Relaxed surfaces of NaSnPb3V3O12 (P-3)

Miller indices refer to the conventional cell with roughly a = 10.1 Å, c = 7.3 Å. A slab's termination, or an adsorbate's site, needn't be the most stable one. Unless it was free, the lattice is the bulk crystal's, which may come from another functional.

A (0001) slab (2 Na, 24 O, 6 Pb, 2 Sn and 6 V atoms), relaxed in r2SCAN:
40
Lattice="10.2139 0 0 -5.1069 8.8455 0 0 0 21.2713" pbc="T T F"
Sn 0 5.897 7.482
O 3.375 0.775 7.579
O 7.855 2.535 7.579
O 4.091 5.535 7.579
O -0.636 4.368 8.775
O 1.643 6.111 8.775
O -1.006 7.213 8.775
V 3.972 0.113 8.938
V 8.13 3.384 8.938
V 3.219 5.349 8.938
Pb 7.58 0.211 8.953
Pb 1.5 2.175 8.953
Pb 6.241 6.459 8.953
O 5.496 0.842 9.336
O 3.088 3.665 9.336
O 6.737 4.339 9.336
O 2.737 0.558 10.116
O 8.362 2.091 10.116
O 4.222 6.196 10.116
Na 5.107 2.948 10.495
Na 0 5.897 10.776
O 0.885 2.65 11.155
O -3.255 6.754 11.155
O 2.37 8.287 11.155
O -1.63 4.507 11.935
O 2.019 5.181 11.935
O -0.389 8.004 11.935
Pb -1.134 2.386 12.318
V 1.888 3.497 12.333
V -3.023 5.462 12.333
Pb 3.607 6.671 12.318
Pb -2.473 8.634 12.318
V 1.135 8.732 12.333
O 6.113 1.633 12.496
O 3.464 2.735 12.496
O 5.743 4.478 12.496
O 1.016 3.31 13.692
O -2.748 6.31 13.692
O 1.732 8.07 13.692
Sn 5.107 2.948 13.789

A (0001) slab with OH added as an adsorbate (1 H, 2 Na, 25 O, 6 Pb, 2 Sn and 6 V atoms, net moment 1 μB), relaxed in r2SCAN with the first 20 atoms held:
42
Lattice="10.2139 0 0 -5.1069 8.8455 0 0 0 21.2713" pbc="T T F"
Sn 0 5.897 6.232
O 3.375 0.775 6.329
O 7.855 2.535 6.329
O 4.091 5.535 6.329
O -0.636 4.368 7.525
O 1.643 6.111 7.525
O -1.006 7.213 7.525
V 3.972 0.113 7.688
Pb 7.58 0.211 7.703
Pb 1.5 2.175 7.703
V 8.13 3.384 7.688
V 3.219 5.349 7.688
Pb 6.241 6.459 7.703
O 5.496 0.842 8.086
O 3.088 3.665 8.086
O 6.737 4.339 8.086
O 2.737 0.558 8.866
O 8.362 2.091 8.866
O 4.222 6.196 8.866
Na 5.107 2.948 9.245
Na -0.039 5.905 9.523
O 0.853 2.728 9.896
O -3.323 6.701 9.941
O 2.401 8.295 9.925
O -0.349 8.024 10.621
O -1.677 4.51 10.716
O 2 5.238 10.68
O 6.233 1.711 11.134
Pb -1.17 2.385 11.053
O 3.483 2.798 11.14
V 1.878 3.551 11.053
Pb 3.654 6.663 11.057
V 1.15 8.76 11.059
V -3.039 5.491 11.152
Pb -2.401 8.665 11.218
O 5.712 4.522 11.425
Sn 5.048 2.758 12.42
O 1.073 3.349 12.443
O -2.667 6.418 12.454
O 1.703 8.147 12.457
O 4.212 0.966 13.071
H 4.778 0.438 13.65

A (0001) slab (2 Na, 24 O, 6 Pb, 2 Sn and 6 V atoms), relaxed in HSE06+D4 with the first 20 atoms held:
40
Lattice="10.2139 0 0 -5.1069 8.8455 0 0 0 21.2713" pbc="T T F"
Sn 0 5.897 6.232
O 3.375 0.775 6.329
O 7.855 2.535 6.329
O 4.091 5.535 6.329
O -0.636 4.368 7.525
O 1.643 6.111 7.525
O -1.006 7.213 7.525
V 3.972 0.113 7.688
Pb 7.58 0.211 7.703
Pb 1.5 2.175 7.703
V 8.13 3.384 7.688
V 3.219 5.349 7.688
Pb 6.241 6.459 7.703
O 5.496 0.842 8.086
O 3.088 3.665 8.086
O 6.737 4.339 8.086
O 2.737 0.558 8.866
O 8.362 2.091 8.866
O 4.222 6.196 8.866
Na 5.107 2.948 9.245
Na 0 5.897 9.561
O 0.894 2.652 9.921
O -3.257 6.745 9.921
O 2.363 8.293 9.921
O -1.645 4.499 10.677
O 2.034 5.171 10.677
O -0.388 8.021 10.677
Pb -1.14 2.386 11.053
V 1.896 3.502 11.085
V -3.022 5.452 11.085
Pb 3.611 6.665 11.053
Pb -2.471 8.64 11.053
V 1.126 8.737 11.085
O 6.105 1.624 11.249
O 3.46 2.746 11.249
O 5.755 4.476 11.249
O 1.055 3.338 12.444
O -2.743 6.262 12.444
O 1.688 8.09 12.444
Sn 5.107 2.948 12.537

A (0001) slab with OH added as an adsorbate (1 H, 2 Na, 25 O, 6 Pb, 2 Sn and 6 V atoms, net moment 1 μB), relaxed in HSE06+D4 with the first 20 atoms held:
42
Lattice="10.2139 0 0 -5.1069 8.8455 0 0 0 21.2713" pbc="T T F"
Sn 0 5.897 6.232
O 3.375 0.775 6.329
O 7.855 2.535 6.329
O 4.091 5.535 6.329
O -0.636 4.368 7.525
O 1.643 6.111 7.525
O -1.006 7.213 7.525
V 3.972 0.113 7.688
Pb 7.58 0.211 7.703
Pb 1.5 2.175 7.703
V 8.13 3.384 7.688
V 3.219 5.349 7.688
Pb 6.241 6.459 7.703
O 5.496 0.842 8.086
O 3.088 3.665 8.086
O 6.737 4.339 8.086
O 2.737 0.558 8.866
O 8.362 2.091 8.866
O 4.222 6.196 8.866
Na 5.107 2.948 9.245
Na 0.049 5.918 9.541
O 0.899 2.622 9.945
O -3.171 6.719 9.914
O 2.334 8.372 9.957
O 2.043 5.128 10.627
O -1.559 4.48 10.679
O -0.37 8.04 10.735
V -2.959 5.41 11.049
Pb -2.467 8.658 11.049
Pb -1.16 2.336 11.055
O 3.49 2.617 11.133
V 1.93 3.475 11.062
O 5.838 4.37 11.11
Pb 3.598 6.598 11.209
V 1.157 8.703 11.173
O 6.16 1.586 11.479
Sn 4.993 3.089 12.411
O -2.759 6.158 12.448
O 1.769 7.904 12.448
O 1.169 3.316 12.465
O 3.925 4.731 13.081
H 3.181 4.51 13.652
